Relaxed crystal structures

Hg3Te2S (P-4m2), relaxed in r2SCAN+rVV10:
{"group": "P-4m2", "cell": {"a": 4.5, "c": 18.634}, "sites": [["Hg", "1a", 0, 0, 0], ["S", "2g", 0, 0.5, 0.0684], ["Hg", "2f", 0.5, 0.5, 0.1387], ["Te", "2g", 0, 0.5, 0.7713], ["Hg", "2e", 0, 0, 0.3187], ["Te", "2g", 0, 0.5, 0.4094], ["Hg", "1c", 0.5, 0.5, 0.5]]}

Hg15Se2 (P-3m1), relaxed in r2SCAN+rVV10:
{"group": "P-3m1", "cell": {"a": 4.258, "c": 29.225}, "sites": [["Hg", "1a", 0, 0, 0], ["Se", "2c", 0, 0, 0.0843], ["Hg", "2d", "1/3", "2/3", 0.1314], ["Hg", "2d", "1/3", "2/3", 0.8128], ["Hg", "2c", 0, 0, 0.2442], ["Hg", "2d", "1/3", "2/3", 0.3013], ["Hg", "2d", "1/3", "2/3", 0.6417], ["Hg", "2c", 0, 0, 0.4153], ["Hg", "2d", "1/3", "2/3", 0.4716]]}

Hg17Te2 (P-3m1), relaxed in r2SCAN+rVV10:
{"group": "P-3m1", "cell": {"a": 4.517, "c": 28.865}, "sites": [["Te", "2c", 0, 0, 0.0495], ["Hg", "2d", "1/3", "2/3", 0.0986], ["Hg", "2d", "1/3", "2/3", 0.8508], ["Hg", "2c", 0, 0, 0.1998], ["Hg", "2d", "1/3", "2/3", 0.2505], ["Hg", "2d", "1/3", "2/3", 0.6994], ["Hg", "2c", 0, 0, 0.3509], ["Hg", "2d", "1/3", "2/3", 0.4007], ["Hg", "2d", "1/3", "2/3", 0.5492], ["Hg", "1b", 0, 0, 0.5]]}

Hg13Se2 (C2/m), no spin, relaxed in r2SCAN+rVV10:
{"group": "C2/m", "cell": {"a": 7.774, "b": 4.126, "c": 24.675, "beta": 102.3}, "sites": [["Se", "4i", -0.0459, 0, 0.0444], ["Hg", "4i", 0.6591, 0, 0.0994], ["Hg", "4i", 0.3745, 0, 0.1653], ["Hg", "4i", 0.0983, 0, 0.2318], ["Hg", "4i", 0.825, 0, 0.2997], ["Hg", "4i", 0.5509, 0, 0.3663], ["Hg", "4i", 0.2751, 0, 0.4331], ["Hg", "2c", 0, 0, 0.5]]}

Hg13Se2 (C2/m), relaxed in r2SCAN:
{"group": "C2/m", "cell": {"a": 7.759, "b": 4.165, "c": 25.68, "beta": 101.99}, "sites": [["Se", "4i", -0.0323, 0, 0.0443], ["Hg", "4i", 0.6703, 0, 0.0981], ["Hg", "4i", 0.3811, 0, 0.1631], ["Hg", "4i", 0.1018, 0, 0.2302], ["Hg", "4i", 0.8268, 0, 0.2983], ["Hg", "4i", 0.5528, 0, 0.3657], ["Hg", "4i", 0.2763, 0, 0.433], ["Hg", "2c", 0, 0, 0.5]]}

Hg9Se (P-1), relaxed in r2SCAN+rVV10:
{"group": "P-1", "cell": {"a": 4.164, "b": 5.319, "c": 30.265, "alpha": 94.82, "beta": 85.43, "gamma": 50.3}, "sites": [["Se", "2i", 0.791, 0.1304, 0.0371], ["Hg", "2i", 0.4813, 0.8061, 0.0784], ["Hg", "2i", 0.126, 0.5097, 0.1302], ["Hg", "2i", 0.835, 0.1777, 0.1774], ["Hg", "2i", 0.5473, 0.8459, 0.2284], ["Hg", "2i", 0.2756, 0.5052, 0.2777], ["Hg", "2i", -0.004, 0.1688, 0.3275], ["Hg", "2i", 0.7131, 0.8339, 0.3769], ["Hg", "2i", 0.4286, 0.4998, 0.4262], ["Hg", "2i", 0.1435, 0.1662, 0.4754]]}

Hg23Se3 (P3m1), relaxed in r2SCAN+rVV10:
{"group": "P3m1", "cell": {"a": 4.397, "c": 40.766}, "sites": [["Se", "1a", 0, 0, 0], ["Se", "1a", 0, 0, 0.0596], ["Hg", "1b", "1/3", "2/3", 0.0926], ["Hg", "1c", "2/3", "1/3", 0.1301], ["Hg", "1a", 0, 0, 0.1679], ["Hg", "1b", "1/3", "2/3", 0.2063], ["Hg", "1c", "2/3", "1/3", 0.2438], ["Hg", "1a", 0, 0, 0.2816], ["Hg", "1b", "1/3", "2/3", 0.3189], ["Hg", "1c", "2/3", "1/3", 0.3559], ["Hg", "1a", 0, 0, 0.3931], ["Hg", "1b", "1/3", "2/3", 0.4309], ["Hg", "1c", "2/3", "1/3", 0.4681], ["Hg", "1a", 0, 0, 0.5062], ["Hg", "1b", "1/3", "2/3", 0.5432], ["Hg", "1c", "2/3", "1/3", 0.5811], ["Hg", "1a", 0, 0, 0.6185], ["Hg", "1b", "1/3", "2/3", 0.6554], ["Hg", "1c", "2/3", "1/3", 0.6926], ["Hg", "1a", 0, 0, 0.7304], ["Hg", "1b", "1/3", "2/3", 0.7679], ["Hg", "1c", "2/3", "1/3", 0.806], ["Hg", "1a", 0, 0, 0.8436], ["Hg", "1b", "1/3", "2/3", 0.8831], ["Se", "1c", "2/3", "1/3", 0.9122], ["Hg", "1c", "2/3", "1/3", 0.9753]]}

Hg11Te12 (P-42m), relaxed in r2SCAN+rVV10:
{"group": "P-42m", "cell": {"a": 6.393, "c": 19.237}, "sites": [["Hg", "1d", 0.5, 0.5, 0], ["Hg", "4m", 0, 0.5, 0.1491], ["Hg", "2g", 0, 0, 0.3187], ["Hg", "2h", 0.5, 0.5, 0.331], ["Hg", "2f", 0.5, 0, 0.5], ["Te", "4n", 0.2184, 0.2184, 0.0658], ["Te", "4n", 0.2444, 0.2444, 0.4129], ["Te", "4n", 0.2576, 0.2576, 0.7609]]}

Hg13Te12 (P-42m), no spin, relaxed in r2SCAN+rVV10:
{"group": "P-42m", "cell": {"a": 6.534, "c": 20.027}, "sites": [["Hg", "1a", 0, 0, 0], ["Hg", "2e", 0.5, 0, 0], ["Te", "4n", 0.2719, 0.2719, 0.091], ["Hg", "2g", 0, 0, 0.1621], ["Hg", "2h", 0.5, 0.5, 0.1875], ["Te", "4n", 0.2374, 0.2374, 0.7442], ["Hg", "4m", 0, 0.5, 0.3373], ["Te", "4n", 0.2509, 0.2509, 0.4187], ["Hg", "1c", 0, 0, 0.5], ["Hg", "1b", 0.5, 0.5, 0.5]]}

Hg11Te13 (P-42m), no spin, relaxed in r2SCAN+rVV10:
{"group": "P-42m", "cell": {"a": 6.507, "c": 20.236}, "sites": [["Te", "1a", 0, 0, 0], ["Hg", "1d", 0.5, 0.5, 0], ["Hg", "4m", 0, 0.5, 0.1756], ["Hg", "2g", 0, 0, 0.3413], ["Hg", "2h", 0.5, 0.5, 0.3345], ["Hg", "2f", 0.5, 0, 0.5], ["Te", "4n", 0.2679, 0.2679, 0.093], ["Te", "4n", 0.2533, 0.2533, 0.4189], ["Te", "4n", 0.2453, 0.2453, 0.7437]]}

HgTe (Pmma), relaxed in r2SCAN:
{"group": "Pmma", "cell": {"a": 32.673, "b": 4.638, "c": 6.655}, "sites": [["Hg", "4i", 0.0286, 0, 0.1412], ["Te", "4j", 0.0386, 0.5, 0.4113], ["Hg", "4j", 0.1111, 0.5, 0.6896], ["Te", "4i", 0.1081, 0, 0.9305], ["Hg", "4i", 0.1798, 0, 0.1666], ["Te", "4j", 0.1785, 0.5, 0.4182], ["Hg", "2f", 0.25, 0.5, 0.6664], ["Te", "2e", 0.25, 0, 0.9168]]}

Hg11Te12 (Pmm2), relaxed in r2SCAN+rVV10:
{"group": "Pmm2", "cell": {"a": 4.57, "b": 27.43, "c": 6.331}, "sites": [["Te", "1c", 0.5, 0, 0.1442], ["Hg", "2h", 0.5, 0.0694, 0.469], ["Te", "2g", 0, 0.0654, 0.7344], ["Hg", "2g", 0, 0.152, -0.0418], ["Te", "2h", 0.5, 0.1575, 0.2233], ["Hg", "2h", 0.5, 0.2426, 0.4644], ["Te", "2g", 0, 0.241, 0.7246], ["Hg", "2g", 0, 0.3263, -0.035], ["Te", "2h", 0.5, 0.329, 0.2243], ["Hg", "2h", 0.5, 0.4144, 0.4688], ["Te", "2g", 0, 0.4137, 0.7268], ["Hg", "1b", 0, 0.5, -0.0338], ["Te", "1d", 0.5, 0.5, 0.225]]}
